Relaxed structures: I41/amd LuPO4(110) on P4mm BaTiO3(100)

3 cells of LuPO4(110) on 5 of BaTiO3(100), with [001] along [011]; the film is strained by −0.3% and −4.3% in the plane and +2.6% along its normal. The learned potential PET-MAD placed the film on the substrate, for up to three pairs of terminations. DFT then relaxed up to 6 Å on each side of the interface, with the rest of the substrate held and the rest of the film rigid, and the same atoms of each slab alone.

The interface (25 Ba, 24 Lu, 171 O, 24 P and 25 Ti atoms), relaxed in r2SCAN+rVV10:
269
Lattice="3.9762 4.0379 0 -11.9285 8.0758 0 0 0 53.76" pbc="T T F"
O -1.995 1.968 7.442
O -5.971 6.006 7.442
O -1.995 6.006 7.442
O -9.947 10.044 7.442
O -5.971 10.044 7.442
Ba 0.01 0.02 7.488
Ba -3.966 4.058 7.488
Ba 0.01 4.058 7.488
Ba -7.943 8.096 7.488
Ba -3.966 8.096 7.488
Ti -1.972 2.074 9.335
Ti 2.004 2.074 9.335
O -1.99 3.969 9.345
O 1.986 3.969 9.345
Ti -5.949 6.112 9.335
Ti -1.972 6.112 9.335
O -9.942 8.007 9.345
O -5.966 8.007 9.345
O -1.99 8.007 9.345
Ti -5.949 10.15 9.335
O -0.008 1.98 9.353
O -7.961 6.018 9.353
O -3.985 6.017 9.353
O -0.009 6.017 9.353
O -7.961 10.056 9.353
Ba 0.004 0.014 11.393
O -1.99 1.972 11.383
Ba -3.973 4.052 11.393
Ba 0.004 4.052 11.393
O -5.966 6.01 11.383
O -1.99 6.01 11.383
Ba -7.949 8.089 11.393
Ba -3.973 8.089 11.393
O -9.943 10.048 11.383
O -5.966 10.048 11.383
O 0 1.974 13.353
Ti -1.988 2.087 13.353
Ti 1.988 2.087 13.353
O -1.988 3.953 13.353
O 1.988 3.953 13.353
O -7.952 6.012 13.353
O -3.976 6.012 13.353
O 0 6.012 13.353
Ti -5.964 6.125 13.353
Ti -1.988 6.125 13.353
O -9.94 7.991 13.353
O -5.964 7.991 13.353
O -1.988 7.991 13.353
O -7.952 10.05 13.353
Ti -5.964 10.163 13.353
Ba 0 0.013 15.341
O -1.988 1.974 15.341
Ba -3.976 4.051 15.341
Ba 0 4.051 15.341
O -5.964 6.012 15.341
O -1.988 6.012 15.341
Ba -7.952 8.088 15.341
Ba -3.976 8.088 15.341
O -9.94 10.05 15.341
O -5.964 10.05 15.341
O 0 1.974 17.329
Ti -1.988 2.087 17.329
Ti 1.988 2.087 17.329
O -1.988 3.953 17.329
O 1.988 3.953 17.329
O -7.952 6.012 17.329
O -3.976 6.012 17.329
O 0 6.012 17.329
Ti -5.964 6.125 17.329
Ti -1.988 6.125 17.329
O -9.94 7.991 17.329
O -5.964 7.991 17.329
O -1.988 7.991 17.329
O -7.952 10.05 17.329
Ti -5.964 10.163 17.329
Ba 0 0.013 19.317
O -1.988 1.974 19.317
Ba -3.976 4.051 19.317
Ba 0 4.051 19.317
O -5.964 6.012 19.317
O -1.988 6.012 19.317
Ba -7.952 8.088 19.317
Ba -3.976 8.088 19.317
O -9.94 10.05 19.317
O -5.964 10.05 19.317
O 0.01 1.95 21.322
Ti -2.024 2.089 21.31
Ti 1.912 2.071 21.328
O -1.953 3.925 21.313
O 1.987 3.928 21.33
O -7.91 6.016 21.287
O -3.925 6.034 21.297
O 0.036 6.006 21.317
Ti -6.009 6.159 21.311
Ti -2.01 6.152 21.281
O -9.955 7.992 21.297
O -5.952 8.008 21.285
O -1.937 7.981 21.288
O -7.923 10.027 21.324
Ti -6.04 10.165 21.297
Ba -3.945 8.126 23.219
Ba -3.906 4.097 23.294
O -5.962 6.029 23.258
O -2.01 5.996 23.291
Ba -8.021 8.026 23.31
O -9.943 10.036 23.317
O -5.904 10.083 23.278
O -2.011 1.969 23.368
Ba 3.896 3.998 23.351
Ba 0.003 4.067 23.375
O -5.847 8.035 24.926
O -5.904 4.046 24.96
O 0.013 1.917 25.056
O -7.989 9.971 25.142
O 0.004 6.027 25.232
Ti -1.9 6.346 25.182
Ti -6.248 10.004 25.201
Ti 1.806 1.935 25.305
Ti -2.026 2.215 25.316
Ti -5.741 6.211 25.254
O -1.919 3.942 25.358
O -9.892 7.788 25.389
O -3.893 5.965 25.594
O 2.009 3.728 25.753
O -7.093 6.134 26.394
O -5.614 9.307 27.054
O -2.092 6.833 27.191
O -1.236 1.788 27.283
O 1.379 1.839 27.34
O -3.602 3.266 27.553
O -8.008 8.801 27.585
P 0.056 1.881 28.11
Lu 2.113 3.836 28.068
Lu -8.335 6.726 28.079
Lu -3.124 5.248 28.238
P -0.984 7.2 28.2
P -6.622 8.897 28.167
O -6.351 7.523 28.841
O 0.133 3.229 28.863
O -5.156 4.551 28.867
O 0.001 0.63 28.993
O -1.192 6.038 29.186
O -6.371 10.038 29.152
O -7.702 5.253 29.657
O 1.417 5.354 29.728
O -3.853 6.737 29.682
O -9.08 10.613 29.737
O -2.445 3.897 29.839
O -9.13 8.05 29.844
Lu -5.798 6.021 30.541
P -3.794 8.027 30.527
P -2.474 2.569 30.609
P -9.112 9.357 30.619
Lu -7.128 11.396 30.635
Lu -0.48 4.597 30.652
O -1.176 2.617 31.419
O -5.059 7.964 31.389
O -2.529 8.083 31.388
O 0.277 6.541 31.52
O -10.399 9.322 31.453
O -7.874 9.464 31.512
O 0.895 3.899 32.2
O 3.414 4.036 32.191
O -4.396 5.256 32.17
O -1.869 5.371 32.203
O -9.714 6.6 32.211
O -7.183 6.724 32.171
Lu 0.172 1.949 33.038
Lu -1.154 7.333 33.038
Lu -6.455 8.679 33.038
P 2.161 3.967 33.05
P -3.14 5.313 33.05
P -8.442 6.659 33.05
O -1.755 1.19 33.911
O 2.105 2.703 33.906
O -3.197 4.049 33.906
O -3.081 6.574 33.911
O -8.382 7.92 33.911
O -4.522 9.433 33.906
O -0.547 3.377 34.613
O -5.848 4.723 34.613
O -0.429 5.9 34.607
O -5.731 7.246 34.607
O -11.032 8.592 34.607
O -7.174 10.106 34.613
Lu -2.478 2.622 35.48
P -0.491 4.641 35.468
P -5.792 5.987 35.468
Lu -3.804 8.006 35.48
Lu -9.105 9.352 35.48
P -7.118 11.371 35.468
O -1.744 4.572 36.334
O 0.757 4.714 36.342
O -7.045 5.918 36.334
O -4.545 6.06 36.342
O -9.846 7.406 36.342
O -8.37 11.302 36.334
O 1.42 2.023 37.045
O -3.881 3.369 37.045
O -5.207 8.753 37.045
O -1.08 1.879 37.053
O -2.405 7.263 37.053
O -7.707 8.609 37.053
P 0.173 1.948 37.919
Lu 2.16 3.968 37.906
Lu -3.142 5.314 37.906
Lu -8.443 6.66 37.906
P -1.152 7.332 37.919
P -6.454 8.678 37.919
O 0.117 0.684 38.775
O 0.233 3.209 38.779
O -5.069 4.555 38.779
O -1.208 6.068 38.775
O -6.51 7.414 38.775
O -6.394 9.938 38.779
O -2.417 3.881 39.475
O -7.719 5.228 39.475
O 1.442 5.395 39.481
O -3.86 6.742 39.481
O -9.162 8.088 39.481
O -9.044 10.611 39.475
P -2.479 2.622 40.337
Lu -0.49 4.641 40.348
Lu -5.792 5.987 40.348
P -3.804 8.006 40.337
P -9.106 9.352 40.337
Lu -7.117 11.371 40.348
O -3.737 2.573 41.199
O -1.224 2.673 41.204
O -5.062 7.957 41.199
O -2.55 8.057 41.204
O -10.364 9.303 41.199
O -7.851 9.403 41.204
O 0.9 3.9 41.951
O 3.422 4.034 41.952
O -4.402 5.246 41.951
O -1.879 5.38 41.952
O -9.703 6.592 41.951
O -7.181 6.726 41.952
Lu 0.17 1.951 42.847
P 2.161 3.967 42.803
P -3.141 5.313 42.803
P -8.442 6.659 42.803
Lu -1.155 7.334 42.847
Lu -6.456 8.68 42.847
O 2.143 2.687 43.642
O -3.159 4.033 43.642
O 2.176 5.246 43.642
O -3.125 6.592 43.642
O -8.427 7.938 43.642
O -4.484 9.417 43.642
O -0.431 3.36 44.517
O -5.733 4.705 44.517
O -0.553 5.923 44.523
O -5.855 7.269 44.523
O -11.156 8.616 44.523
O -7.058 10.089 44.517
Lu -2.48 2.621 45.182
Lu -3.805 8.005 45.182
Lu -9.107 9.351 45.182
P -0.491 4.64 45.429
P -5.793 5.986 45.429
P -7.118 11.37 45.429
O -1.758 4.381 46.237
O 0.778 4.892 46.233
O -7.059 5.727 46.237
O -4.523 6.238 46.233
O -9.825 7.584 46.233
O -8.384 11.111 46.237

The strained slab of I41/amd LuPO4(110) alone (24 Lu, 96 O and 24 P atoms), relaxed in r2SCAN+rVV10:
144
Lattice="3.9762 4.0379 0 -11.9285 8.0758 0 0 0 33.6" pbc="T T F"
O -1.097 1.698 7.338
O 1.444 2.213 7.338
O -3.857 3.559 7.338
O -2.422 7.082 7.338
O -7.724 8.428 7.338
O -5.183 8.943 7.338
P 0.174 1.955 8.139
P -1.151 7.339 8.139
P -6.453 8.685 8.139
Lu 2.162 3.974 8.378
Lu -3.139 5.32 8.378
Lu -8.441 6.666 8.378
O 0.225 0.666 9.042
O 0.124 3.243 9.043
O -5.178 4.589 9.043
O -1.1 6.05 9.042
O -6.402 7.396 9.042
O -6.503 9.973 9.043
O -2.448 3.909 9.884
O -7.75 5.255 9.884
O 1.471 5.384 9.885
O -3.83 6.73 9.885
O -9.132 8.076 9.885
O -9.075 10.639 9.884
P -2.477 2.628 10.725
Lu -0.489 4.647 10.69
Lu -5.79 5.993 10.69
P -3.803 8.012 10.725
P -9.104 9.358 10.725
Lu -7.116 11.377 10.69
O -3.742 2.554 11.573
O -1.213 2.704 11.575
O -5.068 7.938 11.573
O -2.538 8.087 11.575
O -10.369 9.284 11.573
O -7.84 9.433 11.575
O 0.901 3.911 12.294
O 3.422 4.039 12.291
O -4.401 5.257 12.294
O -1.88 5.385 12.291
O -9.702 6.603 12.294
O -7.181 6.731 12.291
Lu 0.173 1.955 13.145
Lu -1.152 7.339 13.145
Lu -6.454 8.685 13.145
P 2.163 3.973 13.158
P -3.139 5.319 13.158
P -8.44 6.665 13.158
O -1.754 1.196 14.018
O 2.107 2.709 14.014
O -3.195 4.056 14.014
O -3.079 6.58 14.018
O -8.381 7.926 14.018
O -4.52 9.439 14.014
O -0.545 3.383 14.72
O -5.847 4.729 14.72
O -0.427 5.907 14.714
O -5.729 7.253 14.714
O -11.031 8.599 14.714
O -7.172 10.113 14.72
Lu -2.477 2.628 15.587
P -0.489 4.647 15.575
P -5.791 5.993 15.575
Lu -3.802 8.012 15.587
Lu -9.104 9.358 15.587
P -7.116 11.377 15.575
O -1.742 4.579 16.441
O 0.758 4.72 16.449
O -7.043 5.925 16.441
O -4.543 6.066 16.449
O -9.845 7.412 16.449
O -8.369 11.308 16.441
O -1.078 1.885 17.16
O 1.422 2.03 17.152
O -3.88 3.376 17.152
O -2.404 7.269 17.16
O -7.705 8.615 17.16
O -5.205 8.759 17.152
P 0.175 1.954 18.026
Lu 2.161 3.974 18.014
Lu -3.14 5.32 18.014
Lu -8.442 6.666 18.014
P -1.151 7.338 18.026
P -6.452 8.684 18.026
O 0.118 0.691 18.882
O 0.234 3.215 18.887
O -5.067 4.561 18.887
O -1.207 6.074 18.882
O -6.508 7.42 18.882
O -6.393 9.945 18.887
O -2.416 3.888 19.582
O -7.717 5.234 19.582
O 1.443 5.402 19.589
O -3.858 6.748 19.589
O -9.16 8.094 19.589
O -9.042 10.617 19.582
P -2.477 2.628 20.444
P -3.803 8.012 20.444
P -9.104 9.358 20.444
Lu -0.489 4.647 20.456
Lu -5.79 5.993 20.456
Lu -7.116 11.377 20.456
O -3.735 2.579 21.307
O -1.223 2.679 21.311
O -5.061 7.963 21.307
O -2.548 8.063 21.311
O -10.362 9.309 21.307
O -7.85 9.409 21.311
O 0.902 3.906 22.059
O 3.424 4.04 22.059
O -4.4 5.252 22.059
O -1.878 5.386 22.059
O -9.702 6.598 22.059
O -7.179 6.732 22.059
P 2.163 3.973 22.911
P -3.139 5.319 22.911
P -8.441 6.665 22.911
Lu 0.172 1.957 22.954
Lu -1.153 7.341 22.954
Lu -6.455 8.687 22.954
O 2.144 2.693 23.75
O -3.157 4.039 23.75
O 2.178 5.252 23.749
O -3.124 6.598 23.749
O -8.425 7.944 23.749
O -4.483 9.423 23.75
O -0.429 3.366 24.624
O -5.731 4.712 24.624
O -0.552 5.93 24.631
O -5.853 7.276 24.631
O -11.155 8.622 24.631
O -7.056 10.096 24.624
Lu -2.478 2.627 25.289
Lu -3.804 8.011 25.289
Lu -9.105 9.357 25.289
P -0.489 4.646 25.537
P -5.791 5.992 25.537
P -7.116 11.376 25.537
O -1.756 4.388 26.344
O 0.78 4.899 26.341
O -7.058 5.733 26.344
O -4.522 6.245 26.341
O -9.823 7.59 26.341
O -8.383 11.117 26.344

The interface (25 Ba, 24 Lu, 171 O, 24 P and 25 Ti atoms), relaxed in r2SCAN+rVV10:
269
Lattice="3.9762 4.0379 0 -11.9285 8.0758 0 0 0 53.76" pbc="T T F"
O 0.096 1.929 7.011
O -1.941 3.887 7.033
O 2.035 3.887 7.033
O -7.856 5.967 7.011
O -3.88 5.967 7.011
O 0.096 5.967 7.011
O -9.893 7.925 7.033
O -5.917 7.925 7.033
O -1.941 7.925 7.033
O -7.856 10.005 7.011
Ti -2.064 2.096 7.144
Ti 1.912 2.096 7.144
Ti -6.04 6.134 7.144
Ti -2.064 6.134 7.144
Ti -6.04 10.172 7.144
Ba -3.995 4.047 8.944
Ba -0.019 4.047 8.944
Ba 3.957 4.047 8.944
Ba -7.971 8.085 8.944
Ba -3.995 8.085 8.944
O -1.965 1.966 9.024
O -5.942 6.004 9.024
O -1.965 6.004 9.024
O -9.918 10.042 9.024
O -5.942 10.042 9.024
O 0.048 1.962 11.011
Ti -2.057 2.101 11.029
Ti 1.919 2.101 11.029
O -1.969 3.935 11.014
O 2.007 3.935 11.014
O -7.904 6 11.011
O -3.928 6 11.011
O 0.048 6 11.011
Ti -6.033 6.139 11.029
Ti -2.057 6.139 11.029
O -9.921 7.973 11.014
O -5.945 7.973 11.014
O -1.969 7.973 11.014
O -7.904 10.038 11.011
Ti -6.033 10.177 11.029
Ba 0 0.013 12.997
O -1.988 1.974 12.997
Ba -3.976 4.051 12.997
Ba 0 4.051 12.997
O -5.964 6.012 12.997
O -1.988 6.012 12.997
Ba -7.952 8.088 12.997
Ba -3.976 8.088 12.997
O -9.94 10.05 12.997
O -5.964 10.05 12.997
O 0 1.974 14.985
Ti -1.988 2.087 14.985
Ti 1.988 2.087 14.985
O -1.988 3.953 14.985
O 1.988 3.953 14.985
O -7.952 6.012 14.985
O -3.976 6.012 14.985
O 0 6.012 14.985
Ti -5.964 6.125 14.985
Ti -1.988 6.125 14.985
O -9.94 7.991 14.985
O -5.964 7.991 14.985
O -1.988 7.991 14.985
O -7.952 10.05 14.985
Ti -5.964 10.163 14.985
Ba 0 0.013 16.973
O -1.988 1.974 16.973
Ba -3.976 4.051 16.973
Ba 0 4.051 16.973
O -5.964 6.012 16.973
O -1.988 6.012 16.973
Ba -7.952 8.088 16.973
Ba -3.976 8.088 16.973
O -9.94 10.05 16.973
O -5.964 10.05 16.973
O 0 1.974 18.961
Ti -1.988 2.087 18.961
Ti 1.988 2.087 18.961
O -1.988 3.953 18.961
O 1.988 3.953 18.961
O -7.952 6.012 18.961
O -3.976 6.012 18.961
O 0 6.012 18.961
Ti -5.964 6.125 18.961
Ti -1.988 6.125 18.961
O -9.94 7.991 18.961
O -5.964 7.991 18.961
O -1.988 7.991 18.961
O -7.952 10.05 18.961
Ti -5.964 10.163 18.961
Ba 0.005 0.014 20.906
O -2.001 1.974 20.918
Ba -3.994 4.046 20.94
Ba -0.018 4.046 20.912
Ba -7.938 8.091 20.931
Ba -3.975 8.086 20.948
O -9.929 10.043 20.914
O -5.941 10.049 20.944
O -5.964 6.018 20.984
O -2.012 6.016 20.951
O 0.006 1.986 22.931
Ti 1.994 2.091 22.945
O 1.991 3.979 22.893
O -9.918 8.033 22.945
O -7.923 10.078 22.943
Ti -2.027 2.048 22.955
O -2.009 3.951 22.958
O -7.936 6.019 22.996
O -3.997 6.003 23.007
O -0.022 5.996 22.95
Ti -5.979 6.121 23.023
Ti -2.021 6.081 23.011
O -5.968 8.002 23.016
O -1.999 7.985 23.027
Ti -5.953 10.19 22.997
Ba 0.003 0.068 24.779
O -2.007 1.893 24.824
Ba -0.018 3.985 24.791
O -9.922 10.111 24.814
Ba -4.004 3.982 24.87
O -1.99 5.919 24.914
Ba -3.988 8.092 24.87
Ba -7.939 8.184 24.877
O -5.961 10.145 24.895
O -5.974 6.029 25.02
O -0.078 6.662 27.528
O -8.233 9.713 27.531
O -1.507 3.115 27.555
O -5.441 7.99 27.556
O -2.894 8.325 27.573
O -10.793 9.211 27.552
P -2.781 2.836 28.344
P -9.512 9.49 28.334
Lu -6.146 6.139 28.439
P -4.175 8.17 28.384
Lu -0.85 4.902 28.564
Lu -7.487 11.476 28.591
O 2.386 2.719 29.212
O 1.209 5.567 29.215
O -4.172 9.476 29.24
O -2.856 4.109 29.258
O -4.174 6.879 29.262
O -9.444 8.217 29.252
O -6.843 7.548 30.043
O -0.226 0.837 30.061
O -0.159 3.418 30.057
O -5.465 4.766 30.05
O -1.558 6.252 30.067
O -6.774 10.104 30.069
P -0.193 2.129 30.891
Lu 1.796 4.144 30.875
Lu -3.511 5.497 30.885
Lu -8.795 6.819 30.879
P -1.526 7.536 30.905
P -6.805 8.815 30.899
O -1.459 2.057 31.742
O 1.071 2.197 31.745
O -2.792 7.454 31.75
O -5.538 8.899 31.744
O -4.24 3.557 31.76
O -8.067 8.759 31.756
O 3.187 3.403 32.473
O -2.114 4.753 32.475
O 0.407 4.881 32.47
O -7.416 6.096 32.477
O -4.894 6.224 32.475
O -10.197 7.568 32.471
Lu -2.842 2.795 33.326
P -0.853 4.813 33.338
P -6.154 6.159 33.338
Lu -4.167 8.179 33.326
Lu -9.469 9.525 33.326
P -7.479 11.543 33.338
O 0.532 0.69 34.199
O -0.909 3.549 34.194
O -6.21 4.895 34.194
O -0.793 6.074 34.199
O -6.094 7.42 34.199
O -7.536 10.279 34.194
O 1.741 2.877 34.901
O -3.56 4.223 34.901
O 1.859 5.4 34.895
O -3.443 6.746 34.895
O -8.744 8.092 34.895
O -4.886 9.606 34.901
Lu -0.191 2.122 35.768
P 1.797 4.141 35.756
P -3.504 5.487 35.756
P -8.806 6.833 35.756
Lu -1.516 7.506 35.768
Lu -6.818 8.852 35.768
O 0.544 4.072 36.622
O 3.045 4.214 36.63
O -4.757 5.418 36.622
O -2.257 5.56 36.63
O -7.559 6.906 36.63
O -6.083 10.802 36.622
O 1.208 1.379 37.341
O -1.594 2.869 37.333
O -0.117 6.763 37.341
O -5.419 8.109 37.341
O -2.919 8.253 37.333
O -8.221 9.599 37.333
P -2.841 2.794 38.207
Lu -0.854 4.814 38.194
Lu -6.156 6.16 38.194
P -4.166 8.178 38.207
P -9.468 9.524 38.207
Lu -7.481 11.544 38.194
O 2.521 2.709 39.067
O -2.781 4.055 39.067
O 1.079 5.568 39.063
O -4.222 6.914 39.063
O -9.524 8.26 39.063
O -4.106 9.439 39.067
O -0.247 0.858 39.769
O -0.129 3.381 39.763
O -5.431 4.728 39.763
O -1.572 6.242 39.769
O -6.874 7.587 39.769
O -6.756 10.111 39.763
P -0.191 2.122 40.625
Lu 1.797 4.141 40.637
Lu -3.504 5.487 40.637
Lu -8.806 6.833 40.637
P -1.516 7.506 40.625
P -6.818 8.852 40.625
O -1.449 2.073 41.488
O 1.063 2.173 41.492
O -4.238 3.519 41.492
O -2.774 7.457 41.488
O -8.076 8.803 41.488
O -5.563 8.903 41.492
O 3.188 3.4 42.239
O -2.114 4.746 42.239
O 0.409 4.88 42.24
O -7.415 6.092 42.239
O -4.893 6.226 42.24
O -10.195 7.572 42.24
Lu -2.843 2.797 43.135
P -0.853 4.813 43.092
P -6.154 6.159 43.092
Lu -4.169 8.181 43.135
Lu -9.47 9.526 43.135
P -7.48 11.543 43.092
O 0.488 0.708 43.93
O -0.871 3.533 43.93
O -6.173 4.879 43.93
O -0.837 6.092 43.93
O -6.139 7.438 43.93
O -7.498 10.263 43.93
O 1.857 2.86 44.805
O -3.445 4.206 44.805
O 1.735 5.424 44.811
O -3.567 6.769 44.811
O -8.868 8.116 44.811
O -4.77 9.589 44.805
Lu -0.192 2.121 45.47
Lu -1.517 7.505 45.47
Lu -6.819 8.851 45.47
P 1.797 4.14 45.718
P -3.505 5.486 45.718
P -8.806 6.832 45.718
O 0.53 3.881 46.525
O 3.066 4.392 46.521
O -4.771 5.227 46.525
O -2.235 5.738 46.521
O -7.537 7.084 46.521
O -6.097 10.611 46.525
